Relaxed structures: Fm-3m HfO2(110) on R-3m BaTiF6(01-12)

2 cells of HfO2(110) on 1 of BaTiF6(01-12), with [001] along [01-1-1]; the film is strained by +3.1% and −3.4% in the plane and −0.5% along its normal. The learned potential PET-MAD placed the film on the substrate, for up to three pairs of terminations. DFT then relaxed up to 6 Å on each side of the interface, with the rest of the substrate held and the rest of the film rigid, and the same atoms of each slab alone.

The interface (6 Ba, 36 F, 22 Hf, 44 O and 6 Ti atoms), relaxed in r2SCAN+rVV10:
114
Lattice="4.8692 0 0 0 7.3458 0 0 0 51.2" pbc="T T F"
F 3.099 0.005 6.528
F 0.161 1.454 7.624
F 0.159 5.893 7.623
Ti 3.955 0.001 8.088
Ba 1.547 3.671 8.438
F 2.718 1.282 8.835
F 2.719 6.064 8.836
F 3.916 3.671 9.643
F 4.707 0.004 9.862
F 0.954 2.392 10.789
F 0.951 4.954 10.788
Ba 2.198 0 11.271
Ti 4.612 3.672 11.417
F 3.407 2.387 11.988
F 3.404 4.955 11.986
F 4.543 0 12.798
F 0.493 3.673 13.111
F 1.625 1.294 13.899
F 1.625 6.052 13.899
Ti 0.419 0 14.517
Ba 2.854 3.673 14.517
F 4.082 1.294 15.135
F 4.082 6.052 15.135
F 0.346 3.673 15.924
F 1.165 0 16.236
F 2.297 2.379 17.024
F 2.297 4.967 17.024
Ba 3.526 0 17.642
Ti 1.091 3.673 17.642
F 4.754 2.379 18.261
F 4.754 4.967 18.261
F 1.017 0 19.049
F 1.837 3.673 19.362
F 2.995 6.049 20.062
F 2.983 1.272 20.158
Ba 4.136 3.628 20.747
Ti 1.776 7.305 20.761
F 0.615 5.946 21.225
F 0.626 1.265 21.452
F 2.581 7.119 22.42
F 4.501 4.591 23.13
F 2.788 2.786 23.183
Ba 4.813 7.024 24.001
F 0.236 2.268 24.391
Ti 3.759 3.484 24.575
F 2.559 5.074 24.871
F 2.421 0.591 24.989
F 0.124 4.73 25.583
O 3.02 2.95 26.105
O 0.242 7.288 26.566
Hf 1.874 1.054 26.894
Hf 1.845 4.581 26.916
O 0.787 2.776 27.134
O 2.651 6.438 27.309
Hf 4.363 6.708 28.393
O 3.185 1.303 28.491
O 0.536 4.94 28.501
O 2.956 4.207 28.58
Hf 4.527 2.878 28.806
O 0.742 0.92 28.893
O 3.432 6.559 30.282
O 0.95 2.967 30.396
Hf 2.117 0.977 30.47
Hf 2.123 4.741 30.497
O 3.357 2.785 30.592
O 1.059 6.479 30.644
O 0.903 1.009 32.242
O 3.362 1.01 32.241
Hf 4.567 2.847 32.241
O 0.903 4.682 32.242
O 3.362 4.683 32.241
Hf 4.567 6.519 32.241
Hf 2.132 1.01 34.013
O 0.927 2.846 34.012
O 3.338 2.845 34.013
Hf 2.132 4.683 34.013
O 0.927 6.519 34.012
O 3.338 6.518 34.013
O 0.903 1.009 35.785
O 3.362 1.01 35.784
Hf 4.567 2.847 35.784
O 0.903 4.682 35.785
O 3.362 4.683 35.784
Hf 4.567 6.519 35.784
Hf 2.132 1.01 37.556
O 0.927 2.846 37.555
O 3.338 2.845 37.556
Hf 2.132 4.683 37.556
O 0.927 6.519 37.555
O 3.338 6.518 37.556
O 0.903 1.009 39.327
O 3.362 1.01 39.327
Hf 4.567 2.847 39.327
O 0.903 4.682 39.327
O 3.362 4.683 39.327
Hf 4.567 6.519 39.327
Hf 2.133 1.015 41.032
Hf 2.133 4.688 41.032
O 0.941 2.845 41.097
O 3.354 2.845 41.101
O 0.941 6.518 41.097
O 3.354 6.518 41.101
O 0.883 1.01 42.863
O 3.356 1.008 42.86
O 0.883 4.682 42.863
O 3.356 4.681 42.86
Hf 4.562 2.844 43.007
Hf 4.562 6.517 43.007
Hf 2.126 1.011 44.433
Hf 2.126 4.684 44.433
O 0.96 2.846 44.664
O 3.311 2.843 44.66
O 0.96 6.519 44.664
O 3.311 6.516 44.66

The slab of R-3m BaTiF6(01-12) alone (6 Ba, 36 F and 6 Ti atoms), relaxed in r2SCAN+rVV10:
48
Lattice="4.8692 0 0 0 7.3458 0 0 0 33.6" pbc="T T F"
F 3.099 0.005 7.251
F 0.161 1.454 8.347
F 0.159 5.893 8.346
Ti 3.955 0.001 8.811
Ba 1.547 3.671 9.161
F 2.718 1.282 9.557
F 2.719 6.064 9.559
F 3.916 3.671 10.365
F 4.707 0.004 10.585
F 0.954 2.392 11.512
F 0.951 4.954 11.51
Ba 2.198 0 11.993
Ti 4.612 3.672 12.14
F 3.407 2.387 12.71
F 3.404 4.955 12.708
F 4.543 0 13.521
F 0.493 3.673 13.833
F 1.625 1.294 14.621
F 1.625 6.052 14.621
Ti 0.419 0 15.239
Ba 2.854 3.673 15.239
F 4.082 1.294 15.858
F 4.082 6.052 15.858
F 0.346 3.673 16.646
F 1.165 0 16.958
F 2.297 2.379 17.747
F 2.297 4.967 17.747
Ba 3.526 0 18.365
Ti 1.091 3.673 18.365
F 4.754 2.379 18.983
F 4.754 4.967 18.983
F 1.017 0 19.771
F 1.837 3.673 20.084
F 2.967 1.286 20.897
F 2.972 6.064 20.898
Ti 1.763 0 21.465
Ba 4.186 3.673 21.602
F 0.54 1.273 22.091
F 0.55 6.067 22.093
F 1.686 3.667 22.987
F 2.448 0.005 23.242
F 3.671 2.398 24.022
F 3.661 4.955 24.014
Ba 4.817 0.001 24.438
Ti 2.424 3.674 24.767
F 1.354 2.219 25.227
F 1.345 5.125 25.219
F 3.287 3.685 26.328

The strained slab of Fm-3m HfO2(110) alone (22 Hf and 44 O atoms), relaxed in r2SCAN+rVV10:
66
Lattice="4.8692 0 0 0 7.3458 0 0 0 32" pbc="T T F"
O 2.801 2.871 6.763
O 0.38 7.228 7.106
Hf 1.824 1.18 7.551
Hf 1.946 4.452 7.568
O 2.765 6.387 7.593
O 0.57 2.847 7.661
Hf 4.356 6.688 8.818
O 3.195 1.245 9.097
O 0.588 4.955 9.137
O 2.999 4.257 9.209
O 0.77 0.931 9.421
Hf 4.518 2.868 9.427
O 3.465 6.547 10.833
O 0.951 2.96 10.991
Hf 2.139 0.95 11.069
Hf 2.109 4.772 11.102
O 3.345 2.785 11.188
O 1.094 6.509 11.288
O 0.894 1.014 12.837
O 3.353 1.015 12.837
Hf 4.558 2.852 12.837
O 0.894 4.687 12.837
O 3.353 4.688 12.837
Hf 4.558 6.524 12.837
Hf 2.123 1.015 14.608
O 0.918 2.851 14.608
O 3.329 2.85 14.609
Hf 2.123 4.688 14.608
O 0.918 6.524 14.608
O 3.329 6.523 14.609
O 0.894 1.014 16.38
O 3.353 1.015 16.379
Hf 4.558 2.852 16.38
O 0.894 4.687 16.38
O 3.353 4.688 16.379
Hf 4.558 6.524 16.38
Hf 2.123 1.015 18.151
O 0.918 2.851 18.151
O 3.329 2.85 18.152
Hf 2.123 4.688 18.151
O 0.918 6.524 18.151
O 3.329 6.523 18.152
O 0.894 1.014 19.923
O 3.353 1.015 19.922
Hf 4.558 2.852 19.923
O 0.894 4.687 19.923
O 3.353 4.688 19.922
Hf 4.558 6.524 19.923
Hf 2.124 1.02 21.628
Hf 2.124 4.693 21.628
O 3.345 2.85 21.697
O 0.932 2.85 21.692
O 0.932 6.523 21.692
O 3.345 6.523 21.697
O 0.875 1.014 23.458
O 3.347 1.013 23.456
O 0.875 4.687 23.458
O 3.347 4.685 23.456
Hf 4.553 2.849 23.603
Hf 4.553 6.522 23.603
Hf 2.118 1.016 25.029
Hf 2.118 4.688 25.029
O 3.302 2.848 25.256
O 0.951 2.851 25.259
O 0.951 6.524 25.259
O 3.302 6.52 25.256
